Relaxed surfaces of FeCrP2 (Pmc21)

Miller indices refer to the conventional cell with roughly a = 3.1 Å, b = 5.9 Å, c = 5.3 Å. A slab's termination, or an adsorbate's site, needn't be the most stable one. Unless it was free, the lattice is the bulk crystal's, which may come from another functional.

A (011) slab (8 Cr, 8 Fe and 16 P atoms), relaxed in RPBE with the first 16 atoms held:
32
Lattice="3.0739 0 0 0 15.9733 0 0 0 21.2452" pbc="T T F"
P 1.537 2.577 5.899
P 1.537 10.564 5.899
P 1.537 5.919 6.42
P 1.537 13.906 6.42
Cr 1.537 0.247 6.611
Fe 0 4.147 6.641
Cr 1.537 8.234 6.611
Fe 0 12.134 6.641
Cr 1.537 2.467 8.23
Fe 0 6.447 8.176
Cr 1.537 10.454 8.23
Fe 0 14.433 8.176
P 0 0.711 8.425
P 0 8.698 8.425
P 0 4.189 8.887
P 0 12.176 8.887
P 1.537 6.114 9.898
P 1.537 14.101 9.898
P 1.537 1.496 10.458
P 1.537 9.483 10.458
Fe 0 7.712 10.552
Fe 0 15.699 10.552
Cr 1.537 3.824 10.672
Cr 1.537 11.81 10.672
Fe 0 2.022 11.965
Fe 0 10.009 11.965
Cr 1.537 6.119 12.288
Cr 1.537 14.106 12.288
P 0 4.236 12.42
P 0 12.223 12.42
P 0 7.886 12.812
P 0 15.873 12.812

A (011) slab (8 Cr, 8 Fe and 16 P atoms), relaxed in RPBE with the first 16 atoms held:
32
Lattice="3.0739 0 0 0 15.9733 0 0 0 21.2452" pbc="T T F"
P 0 7.873 5.915
P 0 15.859 5.915
P 0 4.234 6.373
P 0 12.221 6.373
Cr 1.537 6.108 6.49
Cr 1.537 14.095 6.49
Fe 0 2.024 6.778
Fe 0 10.01 6.778
Cr 1.537 3.8 8.135
Cr 1.537 11.787 8.135
Fe 0 7.741 8.155
Fe 0 15.728 8.155
P 1.537 1.465 8.307
P 1.537 9.451 8.307
P 1.537 6.105 8.887
P 1.537 14.092 8.887
P 0 4.187 9.873
P 0 12.173 9.873
P 0 0.709 10.363
P 0 8.696 10.363
Cr 1.537 2.47 10.547
Cr 1.537 10.456 10.547
Fe 0 6.437 10.592
Fe 0 14.423 10.592
Fe 0 4.144 12.127
Fe 0 12.131 12.127
Cr 1.537 0.244 12.161
Cr 1.537 8.23 12.161
P 1.537 5.917 12.344
P 1.537 13.904 12.344
P 1.537 2.574 12.875
P 1.537 10.561 12.875

A (011) slab with H added as an adsorbate (16 Cr, 16 Fe, 1 H and 32 P atoms, net moment 0.7 μB), relaxed in RPBE with the first 32 atoms held:
65
Lattice="6.1478 0 0 0 15.9733 0 0 0 21.2452" pbc="T T F"
P 0 7.873 5.915
P 3.074 7.873 5.915
P 0 15.859 5.915
P 3.074 15.859 5.915
P 0 4.234 6.373
P 3.074 4.234 6.373
P 0 12.221 6.373
P 3.074 12.221 6.373
Cr 1.537 6.108 6.49
Cr 4.611 6.108 6.49
Cr 1.537 14.095 6.49
Cr 4.611 14.095 6.49
Fe 0 2.024 6.778
Fe 3.074 2.024 6.778
Fe 0 10.01 6.778
Fe 3.074 10.01 6.778
Cr 1.537 3.8 8.135
Cr 4.611 3.8 8.135
Cr 1.537 11.787 8.135
Cr 4.611 11.787 8.135
Fe 0 7.741 8.155
Fe 3.074 7.741 8.155
Fe 0 15.728 8.155
Fe 3.074 15.728 8.155
P 1.537 1.465 8.307
P 4.611 1.465 8.307
P 1.537 9.451 8.307
P 4.611 9.451 8.307
P 1.537 6.105 8.887
P 4.611 6.105 8.887
P 1.537 14.092 8.887
P 4.611 14.092 8.887
P 0 4.183 9.869
P 3.074 4.192 9.873
P 0 12.176 9.874
P 3.074 12.175 9.871
P 0 8.695 10.333
P 0 0.713 10.362
P 3.074 0.712 10.361
P 3.074 8.702 10.382
Cr 1.538 2.472 10.546
Cr 4.609 2.472 10.546
Fe 0 6.433 10.573
Fe 3.074 6.46 10.609
Cr 1.526 10.452 10.551
Cr 4.622 10.452 10.551
Fe 0 14.426 10.593
Fe 3.074 14.428 10.589
Fe 0 4.152 12.126
Fe 3.074 4.161 12.121
Fe 0 12.131 12.131
Fe 3.074 12.149 12.112
Cr 1.537 0.25 12.162
Cr 4.611 0.25 12.162
Cr 1.456 8.233 12.194
Cr 4.691 8.233 12.194
P 1.534 5.917 12.325
P 4.614 5.917 12.325
P 1.537 13.911 12.344
P 4.61 13.911 12.344
P 1.541 2.583 12.869
P 4.607 2.583 12.869
P 1.559 10.583 12.871
P 4.589 10.583 12.871
H 0 8.23 13.195

A (011) slab with H added as an adsorbate (16 Cr, 16 Fe, 1 H and 32 P atoms, net moment 0.8 μB), relaxed in RPBE with the first 32 atoms held:
65
Lattice="6.1478 0 0 0 15.9733 0 0 0 21.2452" pbc="T T F"
P 1.537 2.577 5.899
P 4.611 2.577 5.899
P 1.537 10.564 5.899
P 4.611 10.564 5.899
P 1.537 5.919 6.42
P 4.611 5.919 6.42
P 1.537 13.906 6.42
P 4.611 13.906 6.42
Cr 1.537 0.247 6.611
Cr 4.611 0.247 6.611
Fe 0 4.147 6.641
Fe 3.074 4.147 6.641
Cr 1.537 8.234 6.611
Cr 4.611 8.234 6.611
Fe 0 12.134 6.641
Fe 3.074 12.134 6.641
Cr 1.537 2.467 8.23
Cr 4.611 2.467 8.23
Fe 0 6.447 8.176
Fe 3.074 6.447 8.176
Cr 1.537 10.454 8.23
Cr 4.611 10.454 8.23
Fe 0 14.433 8.176
Fe 3.074 14.433 8.176
P 0 0.711 8.425
P 3.074 0.711 8.425
P 0 8.698 8.425
P 3.074 8.698 8.425
P 0 4.189 8.887
P 3.074 4.189 8.887
P 0 12.176 8.887
P 3.074 12.176 8.887
P 1.537 6.118 9.893
P 4.611 6.11 9.899
P 1.537 14.099 9.899
P 4.611 14.102 9.899
P 1.537 1.491 10.394
P 4.611 1.496 10.512
Fe 0.003 7.713 10.549
Fe 3.071 7.713 10.549
P 1.537 9.482 10.456
P 4.611 9.479 10.458
Cr 1.537 3.837 10.639
Fe 0.004 15.706 10.556
Fe 3.07 15.706 10.556
Cr 4.611 3.8 10.704
Cr 1.537 11.811 10.667
Cr 4.611 11.808 10.67
Fe 0.119 2.017 12.017
Fe 2.955 2.017 12.017
Fe 0.002 10.01 11.962
Fe 3.072 10.01 11.962
Cr 1.537 6.121 12.276
Cr 4.611 6.123 12.285
Cr 1.537 14.108 12.29
Cr 4.611 14.083 12.279
P 0.018 4.243 12.421
P 3.056 4.243 12.421
P 0.005 12.22 12.419
P 3.069 12.22 12.419
P 0.004 7.885 12.807
P 3.07 7.885 12.807
P 3.093 15.83 12.809
P 6.129 15.83 12.809
H 1.537 1.914 12.955

A (011) slab (16 Cr, 16 Fe and 32 P atoms), relaxed in RPBE with the first 32 atoms held:
64
Lattice="6.1478 0 0 0 15.9733 0 0 0 21.2452" pbc="T T F"
P 0 7.873 5.915
P 3.074 7.873 5.915
P 0 15.859 5.915
P 3.074 15.859 5.915
P 0 4.234 6.373
P 3.074 4.234 6.373
P 0 12.221 6.373
P 3.074 12.221 6.373
Cr 1.537 6.108 6.49
Cr 4.611 6.108 6.49
Cr 1.537 14.095 6.49
Cr 4.611 14.095 6.49
Fe 0 2.024 6.778
Fe 3.074 2.024 6.778
Fe 0 10.01 6.778
Fe 3.074 10.01 6.778
Cr 1.537 3.8 8.135
Cr 4.611 3.8 8.135
Cr 1.537 11.787 8.135
Cr 4.611 11.787 8.135
Fe 0 7.741 8.155
Fe 3.074 7.741 8.155
Fe 0 15.728 8.155
Fe 3.074 15.728 8.155
P 1.537 1.465 8.307
P 4.611 1.465 8.307
P 1.537 9.451 8.307
P 4.611 9.451 8.307
P 1.537 6.105 8.887
P 4.611 6.105 8.887
P 1.537 14.092 8.887
P 4.611 14.092 8.887
P 0 4.186 9.874
P 3.074 4.186 9.874
P 0 12.173 9.874
P 3.074 12.173 9.874
P 0 0.71 10.361
P 3.074 0.71 10.361
P 0 8.697 10.361
P 3.074 8.697 10.361
Cr 1.537 2.47 10.547
Cr 4.611 2.47 10.547
Cr 1.537 10.456 10.547
Cr 4.611 10.456 10.547
Fe 0 6.438 10.592
Fe 3.074 6.438 10.591
Fe 0 14.424 10.592
Fe 3.074 14.424 10.592
Fe 0 4.147 12.127
Fe 3.074 4.146 12.126
Fe 0 12.132 12.127
Fe 3.074 12.134 12.127
Cr 1.537 0.245 12.161
Cr 4.611 0.245 12.161
Cr 1.537 8.231 12.161
Cr 4.611 8.231 12.161
P 1.538 5.918 12.344
P 4.61 5.918 12.344
P 1.537 13.905 12.345
P 4.611 13.905 12.345
P 1.537 2.577 12.875
P 4.611 2.577 12.875
P 1.538 10.563 12.875
P 4.61 10.563 12.875
